Relaxed crystal structures

NbMoB (Cmcm), relaxed in PBEsol:
{"group": "Cmcm", "cell": {"a": 3.232, "b": 14.861, "c": 3.152}, "sites": [["Nb", "4c", 0, 0.0865, 0.25], ["Mo", "4c", 0, 0.2987, 0.25], ["B", "4c", 0, 0.466, 0.25]]}

Nb4Mo3Ru (Pmmm), relaxed in r2SCAN:
{"group": "Pmmm", "cell": {"a": 3.199, "b": 4.533, "c": 9.083}, "sites": [["Nb", "1a", 0, 0, 0], ["Nb", "1c", 0, 0, 0.5], ["Nb", "2r", 0, 0.5, 0.2515], ["Mo", "1f", 0.5, 0.5, 0], ["Mo", "2s", 0.5, 0, 0.2542], ["Ru", "1h", 0.5, 0.5, 0.5]]}

Nb3VMo3Ru (Pmmm), no spin, relaxed in r2SCAN:
{"group": "Pmmm", "cell": {"a": 3.163, "b": 4.482, "c": 8.959}, "sites": [["Nb", "1a", 0, 0, 0], ["V", "1c", 0, 0, 0.5], ["Nb", "2r", 0, 0.5, 0.2572], ["Mo", "1f", 0.5, 0.5, 0], ["Mo", "2s", 0.5, 0, 0.2627], ["Ru", "1h", 0.5, 0.5, 0.5]]}

NbMo2Tc (Pmmm), no spin, relaxed in r2SCAN:
{"group": "Pmmm", "cell": {"a": 3.16, "b": 4.495, "c": 4.451}, "sites": [["Nb", "1a", 0, 0, 0], ["Mo", "1f", 0.5, 0.5, 0], ["Mo", "1g", 0, 0.5, 0.5], ["Tc", "1d", 0.5, 0, 0.5]]}

Nb3Mo2Ru (P4/mmm), relaxed in r2SCAN:
{"group": "P4/mmm", "cell": {"a": 3.199, "c": 9.619}, "sites": [["Ru", "1a", 0, 0, 0], ["Nb", "2h", 0.5, 0.5, 0.1673], ["Mo", "2g", 0, 0, 0.3304], ["Nb", "1d", 0.5, 0.5, 0.5]]}

NbMo (Pm-3m), no spin, relaxed in r2SCAN:
{"group": "Pm-3m", "cell": {"a": 3.219}, "sites": [["Nb", "1a", 0, 0, 0], ["Mo", "1b", 0.5, 0.5, 0.5]]}

HfNb6Mo2 (C2/m), relaxed in r2SCAN:
{"group": "C2/m", "cell": {"a": 10.519, "b": 3.267, "c": 9.971, "beta": 110.57}, "sites": [["Hf", "2a", 0, 0, 0], ["Nb", "4i", 0.0072, 0, 0.3296], ["Nb", "4i", 0.324, 0, 0.1174], ["Nb", "4i", 0.3327, 0, 0.4386], ["Mo", "4i", 0.3285, 0, 0.7692]]}
